Relaxed structures: amorphous SiO2/HfO2 with an oxide layer of 75% Na and 25% Be

Each slab has the added oxide between SiO2 below and HfO2 above. Learned potentials melted, quenched and relaxed it. DFT then relaxed only its middle, for up to 12 steps.

A slab (Be2Hf24Na6O101Si24), relaxed in r2SCAN:
157
Lattice="10.5 0 0 0 10.5 0 0 0 28" pbc="T T F"
O 0.8 4.905 5.279
O 2.121 7.28 5.263
O 0.813 2.128 5.624
O 10.127 7.461 5.634
O 3.674 9.359 5.568
O 4.831 1.484 5.673
O 3.021 3.514 5.74
Si 0.868 6.426 5.847
O 6.137 9.443 5.903
Si 1.425 3.586 6.027
O 0.05 10.174 6.037
Si 4.831 10.38 6.147
Si 3.241 7.932 6.235
Si 4.372 2.923 6.428
O 5.405 4.219 6.413
O 4.287 6.705 6.419
Si 9.913 8.779 6.588
O 6.742 6.724 6.656
Si 0.687 0.964 6.774
O 8.355 8.876 6.817
Si 6.857 8.357 6.899
Si 5.452 5.758 7.026
O 2.126 0.716 7.517
O 1.055 6.288 7.465
O 1.073 3.748 7.603
O 4.603 10.493 7.739
O 2.691 8.242 7.752
O 10.264 1.556 7.998
O 4.023 2.496 7.971
O 0.096 8.623 8.05
Si 3.498 0.993 8.369
Si 1.317 7.613 8.355
O 6.269 8.581 8.385
O 5.309 5.519 8.633
Si 0.381 2.865 8.757
O 9.732 3.921 9.159
Na 9.188 0.034 9.402
O 7.126 4.117 9.647
O 3.284 0.741 9.927
Si 6.311 5.447 9.937
O 1.198 7.202 9.876
Si 6.422 8.264 9.931
O 1.353 2.405 10.005
Na 3.06 4.556 9.979
O 7.227 6.826 10.034
Si 8.569 3.63 10.27
O 8.656 2.036 10.394
O 4.982 8.067 10.606
O 7.265 9.476 10.556
Si 2.66 1.837 11.022
O 3.655 2.995 11.329
O 5.401 5.573 11.286
Si 1.369 6.54 11.389
O 3.008 6.484 11.369
O 0.989 4.982 11.535
O 8.749 4.511 11.576
Si 4.499 6.913 11.659
O 9.385 10.358 11.68
Be 8.917 1.452 11.778
Si 7.851 10.009 11.996
Na 8.39 6.714 12.289
O 2.292 1.009 12.401
O 0.616 7.441 12.437
O 7.349 0.968 12.499
O 9.319 2.287 13.019
Hf 10.297 4.217 13.01
Na 0.545 9.63 13.015
O 4.691 7.471 13.123
O 7.443 8.861 13.067
Na 5.005 2.844 13.194
O 2.992 9.47 13.838
O 9.543 5.727 13.895
Si 2.643 0.593 14.013
Be 0.155 7.008 13.977
Si 8.038 1.855 14.062
O 6.939 2.962 14.288
Si 4.156 8.443 14.339
O 0.973 3.503 14.446
O 9.966 8.383 14.479
Si 7.002 9.352 14.593
O 5.418 9.416 14.663
O 1.234 0.737 14.785
O 3.833 1.38 14.798
O 7.638 0.327 14.873
O 1.264 6.546 14.969
O 9.083 2.039 15.437
Na 7.809 4.733 15.501
O 3.96 7.436 15.538
O 7.641 8.291 15.636
Hf 0.59 2.29 15.905
Si 9.283 8.458 15.882
O 10.13 4.428 16.714
Hf 0.968 6.021 16.722
O 9.371 9.869 16.739
O 3.03 10.041 16.821
Hf 4.154 1.099 16.868
O 2.752 4.923 16.885
O 5.869 5.327 16.896
Hf 8.131 1.095 17.035
O 6.136 0.29 17.104
O 9.912 7.49 17.062
O 2.252 2.228 17.221
Hf 4.189 6.391 17.181
O 7.55 2.885 17.696
O 9.954 1.934 17.817
O 2.201 7.279 17.838
O 4.628 2.724 18.097
O 4.704 7.975 18.289
Hf 6.158 4.136 18.439
Hf 2.789 3.725 18.48
Hf 9.518 3.767 18.486
Hf 2.721 9.084 18.5
O 7.715 8.044 18.602
Hf 9.466 8.96 18.622
Hf 6.176 9.282 18.569
O 8.061 0.03 18.959
O 0.911 4.683 18.959
O 4.317 5.135 19.023
O 0.881 9.819 18.992
O 7.948 4.99 19.056
O 4.352 10.423 19.053
O 9.659 3.847 20.659
O 2.66 3.85 20.655
O 6.157 3.852 20.657
O 2.659 9.098 20.671
O 6.158 9.1 20.671
O 9.658 9.096 20.669
O 2.66 1.125 20.858
O 6.162 1.125 20.86
O 9.66 1.119 20.863
O 2.659 6.377 20.856
O 6.164 6.377 20.861
O 9.661 6.375 20.856
Hf 0.91 5.262 21.141
Hf 4.41 5.265 21.141
Hf 7.912 5.262 21.144
Hf 0.911 0.01 21.154
Hf 4.41 0.012 21.154
Hf 7.909 0.01 21.156
Hf 2.661 2.601 22.24
Hf 6.16 2.6 22.241
Hf 9.661 2.596 22.243
Hf 2.66 7.843 22.25
Hf 6.162 7.845 22.252
Hf 9.662 7.843 22.25
O 0.913 3.891 22.612
O 4.407 3.893 22.612
O 7.906 3.889 22.614
O 0.91 9.138 22.626
O 4.409 9.138 22.626
O 7.905 9.137 22.628
O 0.911 1.452 22.673
O 4.411 1.454 22.671
O 7.91 1.451 22.676
O 0.91 6.697 22.672
O 4.41 6.698 22.67
O 7.916 6.696 22.674

A slab (Be2Hf24Na6O101Si24), relaxed in r2SCAN:
157
Lattice="10.5 0 0 0 10.5 0 0 0 28" pbc="T T F"
O 8.537 1.519 5.353
O 7.627 9.33 5.39
O 7.318 6.586 5.455
O 8.149 4.062 5.628
O 9.685 7.836 5.585
O 0.241 3.421 5.696
O 1.026 5.926 5.859
Si 9.214 2.897 6.012
O 5.529 4.662 6
Si 8.112 7.9 6.02
Si 7.677 0.293 6.084
O 2.837 4.144 6.247
Si 7.079 5.138 6.19
Si 0.442 7.311 6.438
O 6.146 0.677 6.518
Si 1.261 4.443 6.497
O 1.574 8.473 6.704
Si 4.309 4.074 6.926
O 4.557 2.524 7.238
O 8.451 0.153 7.502
O 9.367 2.627 7.61
O 7.882 7.853 7.641
Si 5.653 1.527 7.837
O 7.405 5.312 7.782
O 10.353 6.924 7.889
O 3.285 7.091 8.002
O 0.984 4.418 8.117
Si 2.449 8.462 8.087
Si 8.473 1.536 8.37
O 7.002 2.208 8.44
O 4.376 4.827 8.36
O 3.362 9.729 8.435
Si 7.291 6.694 8.63
O 5.745 7.101 8.778
Si 4.351 6.326 8.936
O 4.871 1.041 9.199
O 1.443 8.351 9.345
Si 0.011 7.534 9.402
O 9.166 1.096 9.735
Si 0.863 4.639 9.726
Si 4.131 10.223 9.781
O 8.013 6.304 10
O 0.283 6.076 10.153
O 9.475 8.381 10.203
O 5.405 9.433 10.437
O 0.073 3.44 10.485
O 2.325 4.567 10.476
O 3.889 6.553 10.463
O 2.982 10.432 10.924
Na 3.679 2.776 10.989
Si 9.271 0.491 11.207
O 6.195 5.62 11.545
Si 2.921 5.746 11.495
Si 7.566 6.465 11.533
O 0.206 10.212 11.515
Si 6.516 9.404 11.614
O 7.781 10.422 11.586
Si 1.703 0.217 11.902
O 7.133 7.975 11.917
O 1.649 1.838 11.955
Si 0.31 2.831 11.999
O 9.489 1.813 12.177
Na 10.498 7.533 12.159
O 1.98 6.595 12.404
O 4.823 1.635 12.521
O 3.911 4.788 12.452
O 8.593 6.008 12.688
Si 5.432 5.198 12.913
O 5.653 9.637 13.013
Na 8.532 3.661 13.176
O 0.341 3.83 13.198
Be 5.943 2.439 13.257
O 6.255 3.844 13.305
O 1.963 10.014 13.376
Si 5.232 0.554 13.646
Na 1.713 5.273 14.14
O 5.55 6.177 14.148
Be 8.596 6.085 14.242
O 6.425 1.384 14.315
Na 6.593 8.092 14.322
Si 2.752 9.711 14.741
O 4.023 0.309 14.753
O 8.671 7.437 14.977
O 3.224 8.194 14.967
O 8.533 4.808 15.133
Na 6.358 4.328 15.412
O 2.206 10.178 16.221
O 2.525 5.816 16.618
O 7.86 2.421 16.709
O 10.366 2.424 16.733
O 2.603 2.611 16.726
O 5.088 2.642 16.75
Hf 3.837 7.55 16.75
O 10.273 9.599 16.726
O 7.746 9.657 16.66
Hf 9.179 4.115 16.819
O 5.088 5.885 16.79
Hf 9.118 7.931 16.777
O 10.164 6.048 16.861
O 4.854 9.445 16.859
Hf 3.818 0.899 16.965
Hf 8.97 0.768 17.142
Hf 3.706 4.242 17.242
O 7.562 4.473 18.038
O 7.56 7.583 18.04
O 2.342 7.9 18.044
Hf 6.486 2.52 18.217
Hf 1.12 6.058 18.223
Hf 6.378 9.499 18.18
Hf 1.181 9.588 18.182
Hf 1.203 2.513 18.258
Hf 6.342 6.039 18.353
O 2.407 0.746 18.466
O 5.106 0.818 18.615
O 7.59 0.756 18.6
O 10.332 0.773 18.723
O 10.346 4.234 18.678
O 2.339 4.289 18.659
O 5.07 7.727 18.706
O 10.394 7.835 18.707
O 5.096 4.238 18.777
O 0.998 2.517 20.384
O 6.245 2.522 20.363
O 0.996 6.022 20.386
O 6.243 6.026 20.365
O 0.997 9.524 20.385
O 6.243 9.533 20.361
O 3.716 2.525 20.567
O 8.97 2.519 20.571
O 3.714 6.026 20.563
O 8.971 6.023 20.574
O 3.714 9.525 20.565
O 8.97 9.522 20.569
Hf 4.833 0.775 20.846
Hf 4.832 4.276 20.846
Hf 4.831 7.777 20.844
Hf 10.088 0.771 20.866
Hf 10.085 4.271 20.868
Hf 10.086 7.773 20.868
Hf 2.252 2.522 21.965
Hf 7.493 2.52 21.952
Hf 2.252 6.023 21.966
Hf 7.493 6.024 21.953
Hf 2.252 9.523 21.966
Hf 7.494 9.524 21.95
O 0.957 0.775 22.343
O 6.201 0.78 22.322
O 0.955 4.273 22.343
O 6.2 4.277 22.32
O 0.956 7.775 22.343
O 6.201 7.782 22.315
O 3.401 0.772 22.383
O 8.643 0.77 22.384
O 3.399 4.275 22.381
O 8.639 4.27 22.384
O 3.401 7.773 22.382
O 8.641 7.774 22.386

A slab (Be2Hf24Na6O101Si24), relaxed in r2SCAN:
157
Lattice="10.5 0 0 0 10.5 0 0 0 28" pbc="T T F"
O 0.289 7.352 5.287
O 8.168 8.371 5.285
O 7.539 0.433 5.445
O 5.524 9.154 5.417
O 8.546 5.795 5.495
O 2.95 8.216 5.492
O 7.878 3.098 5.821
Si 9.219 7.242 5.82
Si 7.068 9.426 5.887
O 3.415 0.221 6.147
Si 4.06 9.236 6.146
O 9.895 1.526 6.214
O 10.325 4.081 6.192
Si 1.636 7.568 6.213
Si 8.265 1.59 6.322
O 1.94 2.366 6.34
Si 8.732 4.411 6.313
Si 0.412 2.685 6.757
O 2.099 6.208 6.986
Si 2.875 1.327 7.191
O 9.375 7.399 7.437
O 1.203 8.597 7.403
O 7.112 9.356 7.519
O 4.313 8.902 7.698
O 4.19 2.051 7.837
O 7.849 1.303 7.901
O 8.316 4.594 7.857
O 6.381 6.727 8.047
Si 10.303 8.498 8.201
O 9.588 9.929 8.151
O 1.874 0.763 8.381
O 0.317 2.795 8.386
O 5.764 4.244 8.386
O 3.12 4.274 8.411
Si 2.657 5.803 8.461
Si 8.041 10.284 8.487
Si 6.964 5.287 8.602
Si 5.116 7.717 8.567
Si 4.426 3.384 8.74
O 3.954 6.67 8.916
Si 0.89 1.631 9.422
O 1.521 6.032 9.567
O 10.351 7.991 9.72
Na 10.008 4.569 9.784
O 5.623 8.341 9.94
O 7.652 10.019 10.004
O 4.725 2.897 10.242
O 7.459 5.405 10.167
O 10.261 0.947 10.302
O 1.67 2.559 10.528
Si 1.086 7.28 10.576
O 2.153 8.514 10.684
Si 6.497 9.283 10.888
O 2.877 0.547 11.54
O 5.531 10.379 11.514
Si 7.256 4.922 11.736
Si 4.729 3.382 11.783
O 8.066 3.515 11.843
Be 10.306 0.764 11.858
Si 2.382 2.069 11.932
O 0.466 6.621 11.853
Si 2.124 9.611 11.938
O 5.655 4.689 12.003
O 7.293 8.408 11.986
Na 9.581 8.438 12
O 3.175 3.557 12.143
O 0.583 10.007 12.292
O 5.109 2.193 12.769
O 7.771 6.028 12.807
Si 5.74 0.709 12.899
O 7.323 1.057 12.888
O 9.716 1.722 12.961
Na 1.241 4.783 12.958
Si 8.255 2.376 13.076
O 2.788 8.786 13.136
O 1.712 1.946 13.352
Si 7.431 7.555 13.397
O 5.059 10.389 14.074
O 6.083 7.544 14.24
O 8.7 8.231 14.166
O 7.848 3.243 14.364
O 1.989 6.022 14.605
Na 4.359 5.956 14.802
Hf 2.062 8.106 14.871
O 0.241 3.656 14.995
Hf 0.75 1.706 15.096
O 1.531 10.112 15.441
Hf 5.671 9.168 15.531
O 7.198 10.426 15.484
Hf 7.778 4.467 15.914
O 3.708 8.111 15.883
Hf 8.806 9.537 15.856
Hf 0.759 5.247 16.088
O 9.636 0.997 16.173
O 5.977 5.205 16.237
O 2.268 1.969 16.431
O 9.2 5.801 16.436
O 0.907 7.354 16.43
O 7.49 8.249 16.796
Hf 2.951 0.061 17.06
O 4.872 10.149 17.052
O 7.776 3.32 17.398
O 2.228 5.102 17.362
O 9.703 9.05 17.68
O 0.306 3.367 17.83
Na 5.683 1.823 17.967
Hf 8.943 7.166 18.019
Hf 9.187 1.967 18.092
Hf 2.079 7.161 18.139
O 1.883 9.2 18.065
Hf 2.3 3.04 18.232
O 4.272 3.717 18.203
Hf 5.425 5.246 18.172
Be 0.426 9.828 18.192
O 3.399 1.21 18.608
O 3.994 6.525 18.624
Na 6.316 9.283 18.635
O 0.325 0.779 18.674
O 7.613 0.894 18.679
O 7.307 6.151 18.663
O 0.274 6.458 18.707
O 2.099 2.385 20.314
O 5.595 2.382 20.312
O 9.098 2.38 20.312
O 2.091 7.633 20.308
O 5.598 7.631 20.31
O 9.1 7.63 20.31
O 2.096 5.107 20.503
O 5.598 5.105 20.504
O 9.098 5.102 20.499
O 2.098 10.359 20.505
O 5.597 10.355 20.502
O 9.098 10.354 20.501
Hf 0.348 0.975 20.795
Hf 3.848 0.976 20.796
Hf 7.348 0.973 20.794
Hf 0.346 6.224 20.792
Hf 3.847 6.223 20.791
Hf 7.349 6.222 20.792
Hf 2.097 3.639 21.896
Hf 5.597 3.637 21.895
Hf 9.098 3.638 21.894
Hf 2.096 8.887 21.892
Hf 5.597 8.888 21.892
Hf 9.098 8.887 21.893
O 0.348 2.347 22.267
O 3.848 2.348 22.269
O 7.347 2.346 22.264
O 0.345 4.789 22.321
O 3.847 4.789 22.321
O 7.349 4.788 22.322
O 0.347 7.596 22.266
O 3.843 7.597 22.259
O 7.349 7.596 22.262
O 0.346 10.038 22.322
O 3.848 10.038 22.321
O 7.347 10.037 22.321

A slab (Be2Hf24Na6O101Si24), relaxed in r2SCAN:
157
Lattice="10.5 0 0 0 10.5 0 0 0 28" pbc="T T F"
O 8.62 4.161 5.175
O 0.747 5.16 5.333
O 5.714 4.137 5.368
O 2.702 7.331 5.461
O 5.277 7.773 5.647
O 3.892 2.138 5.795
Si 7.195 4.681 5.846
O 7.341 6.293 5.785
Si 10.064 4.243 5.995
O 3.81 9.864 5.973
O 3.202 4.806 6.084
Si 2.022 5.938 6.05
Si 4.367 3.67 6.218
Si 3.845 8.242 6.215
O 0.061 2.708 6.344
O 7.486 8.92 6.433
Si 6.628 7.547 6.501
O 9.301 0.423 6.614
Si 3.911 0.792 6.753
O 9.757 8.275 7.347
Si 8.727 9.537 7.265
O 7.202 4.192 7.384
O 9.688 4.899 7.446
O 1.394 6.51 7.433
Si 9.943 1.676 7.468
O 5.21 1.019 7.749
O 2.667 0.768 7.764
O 4.679 3.568 7.807
O 3.847 7.892 7.819
O 6.277 7.185 8.068
Si 0.535 7.675 8.153
Si 8.517 4.153 8.303
O 8.979 2.593 8.42
O 1.433 8.998 8.397
O 0.371 0.977 8.6
Si 5.148 2.332 8.736
O 8.257 10.079 8.715
Si 1.675 0.043 8.801
Si 4.896 7.31 8.926
O 0.096 7.051 9.549
O 6.411 2.465 9.738
O 8.323 4.926 9.735
O 4.237 6.013 9.659
O 3.877 2.143 9.759
O 5.158 8.433 10.04
Si 8.645 10.112 10.281
O 2.14 10.35 10.341
O 10.147 9.779 10.659
O 8.286 1.052 10.926
O 7.7 8.95 10.899
Si 0.631 6.779 11.034
O 5.811 0.242 11.078
Si 6.758 1.603 11.107
Si 3.57 5.615 11.104
O 1.936 5.788 11.083
Si 6.111 9.159 11.101
Si 3.232 2.539 11.166
Si 8.308 5.407 11.317
O 1.663 2.412 11.425
Si 1.076 9.719 11.426
O 3.792 4.061 11.537
O 9.801 6.092 11.687
O 6.997 6.316 11.722
O 1.204 8.118 11.743
Na 0.055 3.669 12.189
O 4.34 6.448 12.243
O 8.332 4.124 12.252
O 3.729 1.688 12.484
O 6.543 2.246 12.529
O 5.796 8.549 12.571
O 1.213 0.055 12.755
Be 1.969 1.429 12.784
Si 5.833 6.9 12.771
Na 5.454 0.298 13.6
Hf 7.683 3.327 14.008
Na 10.093 0.775 14.096
Hf 3.918 3.07 14.095
O 1.874 2.085 14.183
O 5.661 3.999 14.331
O 6.001 6.618 14.305
O 9.761 3.154 14.388
O 7.679 1.49 14.862
O 2.711 4.382 14.914
Be 6.048 5.294 15.232
O 8.874 9.636 15.205
O 4.514 1.668 15.33
O 7.686 4.911 15.344
Hf 0.979 3.381 15.435
Na 2.21 6.486 15.363
Si 7.784 0.202 15.793
O 6.309 10.068 15.977
O 0.308 5.191 16.115
Na 6.442 7.809 16.128
O 3.734 9.441 16.509
O 0.919 7.893 16.606
O 5.287 5.606 16.658
Hf 9.024 5.149 16.808
Hf 4.746 0.57 16.876
Hf 9.832 9.001 16.918
O 8.59 7.224 17.009
O 0.997 2.666 17.248
O 8.409 0.397 17.293
O 0.831 10.362 17.283
O 8.542 3.335 17.501
Hf 2.354 8.813 17.692
O 3.402 1.748 17.965
O 3.151 7.119 18.243
O 6.054 1.556 18.319
Na 1.335 5.581 18.327
Hf 4.865 6.139 18.451
Hf 1.267 1.27 18.586
Hf 8.168 1.912 18.654
O 6.413 7.359 18.736
Hf 4.634 3.082 18.751
O 9.509 5.525 18.879
O 9.555 8.826 18.901
O 3.279 4.525 19.016
Hf 8.373 7.194 19.042
O 6.091 4.478 19.127
O 2.628 10.113 19.171
O 9.912 1.347 19.31
O 1.054 3.131 20.736
O 4.553 3.136 20.733
O 8.061 3.131 20.735
O 1.058 8.38 20.744
O 4.557 8.385 20.741
O 8.066 8.38 20.744
O 1.053 0.408 20.939
O 4.555 0.41 20.933
O 8.058 0.406 20.938
O 1.056 5.659 20.936
O 4.557 5.663 20.929
O 8.058 5.659 20.933
Hf 2.807 4.548 21.217
Hf 6.306 4.549 21.216
Hf 9.807 4.546 21.221
Hf 2.804 9.796 21.226
Hf 6.305 9.797 21.225
Hf 9.807 9.794 21.23
Hf 1.054 1.885 22.324
Hf 4.554 1.886 22.318
Hf 8.056 1.883 22.322
Hf 1.057 7.131 22.328
Hf 4.559 7.132 22.323
Hf 8.06 7.13 22.327
O 2.805 0.74 22.748
O 6.303 0.739 22.746
O 2.804 3.181 22.692
O 6.303 3.18 22.688
O 9.805 3.179 22.697
O 2.811 5.986 22.745
O 6.307 5.986 22.744
O 9.806 5.984 22.749
O 2.806 8.428 22.7
O 6.308 8.428 22.697
O 9.81 8.427 22.706
O 9.804 0.738 22.752

A slab (Be2Hf24Na6O101Si24), relaxed in r2SCAN:
157
Lattice="10.5 0 0 0 10.5 0 0 0 28" pbc="T T F"
O 6.755 5.609 5.339
O 3.919 6.022 5.329
O 9.316 6.219 5.346
O 10.026 8.776 5.345
O 8.464 3.611 5.513
O 1.366 6.71 5.511
O 8.96 0.891 5.728
Si 8.218 5.173 5.912
Si 10.4 7.28 5.913
O 2.693 2.35 6.026
Si 5.292 5.45 6.012
O 5.055 3.831 6.08
O 0.951 0.298 6.193
Si 9.948 10.167 6.195
Si 8.991 2.382 6.432
Si 2.692 6.386 6.363
O 4.995 1.237 6.72
Si 4.161 2.634 6.697
O 0.071 2.704 6.704
Si 1.38 1.749 6.791
O 3.12 7.67 7.257
O 5.299 9.043 7.331
O 5.401 6.365 7.379
O 2.547 5.173 7.456
O 8.339 5.241 7.531
O 10.437 7.407 7.544
O 9.418 9.768 7.694
Si 5.199 0.071 7.846
O 8.08 2.36 7.786
Si 4.609 7.704 7.914
O 3.86 3.095 8.22
O 1.715 1.569 8.354
Si 9.597 8.398 8.543
O 6.625 0.3 8.554
O 3.906 0.121 8.825
Si 3.162 4.442 8.784
O 8.208 7.57 8.813
Si 7.554 1.525 9.03
Si 8.342 5.941 8.972
Si 2.534 0.681 9.433
O 4.954 7.641 9.5
O 4.296 5.19 9.654
O 6.89 5.713 9.722
O 1.751 9.817 9.724
O 1.989 4.177 9.842
O 9.478 5.324 9.928
O 10.101 8.626 10.045
O 8.482 0.703 10.104
O 6.827 2.38 10.242
Si 5.417 6.199 10.273
Na 6.775 8.848 10.282
O 2.744 1.464 10.81
Si 0.722 9.472 10.912
Si 7.448 1.248 11.3
Si 2.001 4.479 11.449
O 6.319 0.123 11.593
O 0.086 0.275 11.585
Si 9.726 5.161 11.554
O 0.433 4.03 11.822
O 5.418 6.465 11.828
O 2.231 5.997 11.866
Be 1.114 7.015 11.975
O 10.173 6.572 12.13
O 1.324 8.524 12.056
O 3.157 3.566 12.2
Si 3.006 1.922 12.342
O 8.428 4.615 12.314
O 8.234 1.593 12.616
O 4.286 1.132 12.913
O 4.766 8.928 12.884
Na 9.378 8.616 13.037
Si 5.377 10.38 12.953
Hf 10.282 1.506 13.107
Be 5.533 7.481 13.201
O 1.742 1.793 13.322
Na 4.957 4.787 13.343
O 7.129 7.717 13.499
Si 8.166 4.246 13.886
Na 2.916 8.14 13.854
O 6.785 3.428 13.982
O 6.348 0.144 14.207
O 9.889 0.096 14.307
O 9.309 3.111 14.348
O 4.744 6.787 14.526
Hf 7.461 1.657 14.831
O 8.052 5.561 14.825
Si 7.78 7.206 14.862
O 9.311 7.719 15.071
Na 1.062 3.364 15.396
O 6.09 2.012 16.115
O 1.203 1.175 16.238
O 6.89 7.713 16.202
Hf 10.33 10.25 16.314
O 8.576 0.943 16.37
O 0.608 5.354 16.42
Hf 4.946 6.829 16.493
O 1.158 8.569 16.5
O 2.981 4.006 16.617
Na 5.223 10.491 16.628
O 5.915 4.962 16.66
Hf 10.17 7.052 16.837
O 4.114 8.644 16.903
Hf 4.75 3.148 16.993
O 9.187 8.858 17.404
O 3.764 1.53 17.474
O 3.334 6.4 17.744
Hf 1.836 5.018 17.929
O 8.559 6.385 17.9
Hf 1.901 1.448 18.077
O 8.257 3.233 18.107
Hf 2.521 8.35 18.053
Hf 7.176 4.889 18.238
O 10.27 0.508 18.284
Hf 7.527 8.286 18.253
Hf 8.354 1.292 18.352
O 6.939 10.227 18.463
O 1.044 3.26 18.613
O 6.045 6.82 18.577
O 0.875 6.866 18.562
O 5.667 3.429 18.686
O 2.204 10.134 18.749
O 4.14 1.519 20.215
O 9.391 1.524 20.212
O 4.144 5.02 20.215
O 9.394 5.026 20.214
O 4.146 8.525 20.218
O 9.398 8.518 20.215
O 1.415 1.519 20.408
O 6.665 1.52 20.411
O 1.419 5.02 20.41
O 6.669 5.021 20.409
O 1.424 8.519 20.409
O 6.671 8.518 20.411
Hf 0.301 3.27 20.696
Hf 5.551 3.271 20.698
Hf 0.303 6.771 20.699
Hf 5.555 6.769 20.699
Hf 0.304 10.268 20.695
Hf 5.552 10.268 20.7
Hf 2.886 1.518 21.797
Hf 8.136 1.52 21.796
Hf 2.887 5.017 21.799
Hf 8.138 5.02 21.798
Hf 2.89 8.518 21.8
Hf 8.14 8.519 21.799
O 1.738 3.267 22.225
O 4.178 3.269 22.167
O 6.988 3.272 22.226
O 9.428 3.272 22.165
O 1.74 6.77 22.229
O 4.181 6.767 22.168
O 6.991 6.769 22.228
O 9.432 6.77 22.17
O 1.739 10.268 22.224
O 4.181 10.271 22.172
O 6.99 10.268 22.225
O 9.43 10.272 22.163

A slab (Be2Hf24Na6O101Si24), relaxed in r2SCAN:
157
Lattice="10.5 0 0 0 10.5 0 0 0 28" pbc="T T F"
O 10.09 9.16 5.211
O 9.346 1.275 5.295
O 10.116 6.56 5.28
O 9.196 4.045 5.427
O 2.081 8.043 5.52
Si 0.441 7.893 5.792
O 7.469 5.895 5.961
Si 9.2 10.285 5.987
Si 9.087 5.543 6.072
O 4.703 9.292 6.111
O 7.614 9.796 6.083
Si 9.341 2.633 6.216
O 5.853 1.203 6.277
O 4.55 5.86 6.267
Si 3.198 8.731 6.592
Si 6.062 10.117 6.622
O 5.995 3.833 6.738
Si 6.083 5.442 6.734
O 0.166 2.857 7.118
Si 6.465 2.39 7.22
O 8.076 2.392 7.195
O 2.293 9.936 7.187
O 0.282 7.858 7.434
O 10.027 10.475 7.392
O 1.754 5.787 7.535
Si 3.392 6.002 7.469
O 9.614 5.577 7.648
O 3.493 7.612 7.745
Si 1.002 10.329 8.086
O 6.267 6.156 8.177
Si 0.398 6.431 8.244
O 6.15 9.936 8.239
Na 3.364 2.378 8.419
O 3.85 4.76 8.438
O 1.461 1.271 8.668
O 6.029 2.026 8.738
Si 0.568 2.601 8.66
O 1.458 3.707 9.313
O 0.703 9.384 9.332
Si 6.367 0.521 9.425
O 9.723 2.337 9.584
Si 6.648 6.402 9.761
O 0.232 6.613 9.8
O 7.842 0.608 10.024
Si 4.316 4.577 10.045
O 8.19 6.319 10.113
O 5.846 5.043 10.333
O 4.18 2.979 10.44
O 5.841 7.702 10.405
O 5.406 10.377 10.54
Si 9.084 1.385 10.705
Si 0.684 9.64 10.917
Si 9.743 7.06 11.132
Na 1.146 4.813 11.167
O 3.467 5.385 11.206
O 2.109 10.333 11.168
O 10.087 0.287 11.297
Si 5.491 8.957 11.393
Na 8.383 4.589 11.457
O 0.502 8.226 11.633
O 8.602 8.187 11.57
Si 4.536 2.379 11.947
O 6.133 2.23 12.03
O 8.622 2.333 11.969
O 4.032 8.868 12.12
O 9.977 5.892 12.182
Si 3.073 10.148 12.43
O 3.913 1.022 12.463
O 6.523 9.155 12.613
Si 3.721 5.086 12.821
O 4.015 3.509 12.947
Si 7.363 2.589 13.013
Si 7.991 8.558 13.018
O 7.288 4.108 13.513
Na 0.872 7.131 13.632
O 2.449 5.478 13.692
O 4.902 5.786 13.691
O 2.155 10.091 13.745
O 8.874 9.638 13.8
O 7.785 7.216 13.939
Be 8.906 0.599 14.1
O 7.531 1.539 14.247
O 10.062 1.439 14.591
Hf 6.788 5.753 14.729
Hf 1.354 0.889 15.005
O 2.697 2.256 15.214
O 2.461 7.737 15.255
Hf 3.468 6.071 15.429
O 5.467 6.878 15.871
O 7.241 9.899 16.179
Hf 7.028 1.277 16.295
O 7.671 4.902 16.31
Na 9.585 3.458 16.468
O 4.296 4.477 16.55
O 1.636 4.938 16.45
O 1.221 10.161 16.584
Na 9.553 8.994 16.772
Hf 2.692 3.188 16.937
O 4.372 9.347 16.929
O 5.265 1.599 16.988
Hf 2.452 8.518 17.057
O 0.789 2.288 17.197
O 8.103 7.46 17.234
Hf 6.284 8.384 17.161
O 3.273 6.769 17.617
O 8.217 1.666 17.747
O 0.76 7.605 17.741
Hf 7.874 5.745 18.172
Hf 1.132 5.776 18.222
Hf 4.493 0.336 18.302
Hf 4.684 5.455 18.348
Hf 1.098 0.734 18.358
O 2.965 1.743 18.361
O 6.052 6.915 18.544
O 9.791 4.958 18.562
O 6.355 4.408 18.802
O 2.794 4.507 18.819
O 2.661 9.772 18.806
O 6.231 9.801 18.775
O 9.786 10.289 18.787
Be 8.518 0.69 18.882
O 1.051 0.534 20.436
O 4.563 0.529 20.44
O 8.063 0.533 20.438
O 1.046 5.782 20.433
O 4.562 5.779 20.435
O 8.05 5.784 20.436
O 1.052 3.258 20.627
O 4.555 3.253 20.624
O 8.052 3.257 20.629
O 1.057 8.508 20.622
O 4.56 8.506 20.628
O 8.058 8.507 20.633
Hf 2.803 4.372 20.914
Hf 6.303 4.376 20.919
Hf 9.801 4.377 20.917
Hf 2.808 9.624 20.919
Hf 6.31 9.624 20.922
Hf 9.808 9.629 20.92
Hf 1.052 1.791 22.018
Hf 4.556 1.791 22.019
Hf 8.055 1.791 22.019
Hf 1.054 7.042 22.013
Hf 4.557 7.038 22.016
Hf 8.056 7.039 22.02
O 2.805 0.5 22.387
O 6.311 0.501 22.391
O 9.808 0.5 22.393
O 2.804 2.941 22.444
O 6.301 2.942 22.448
O 9.802 2.943 22.446
O 2.804 5.749 22.378
O 6.306 5.749 22.392
O 9.801 5.75 22.389
O 2.805 8.189 22.444
O 6.305 8.191 22.45
O 9.81 8.192 22.446
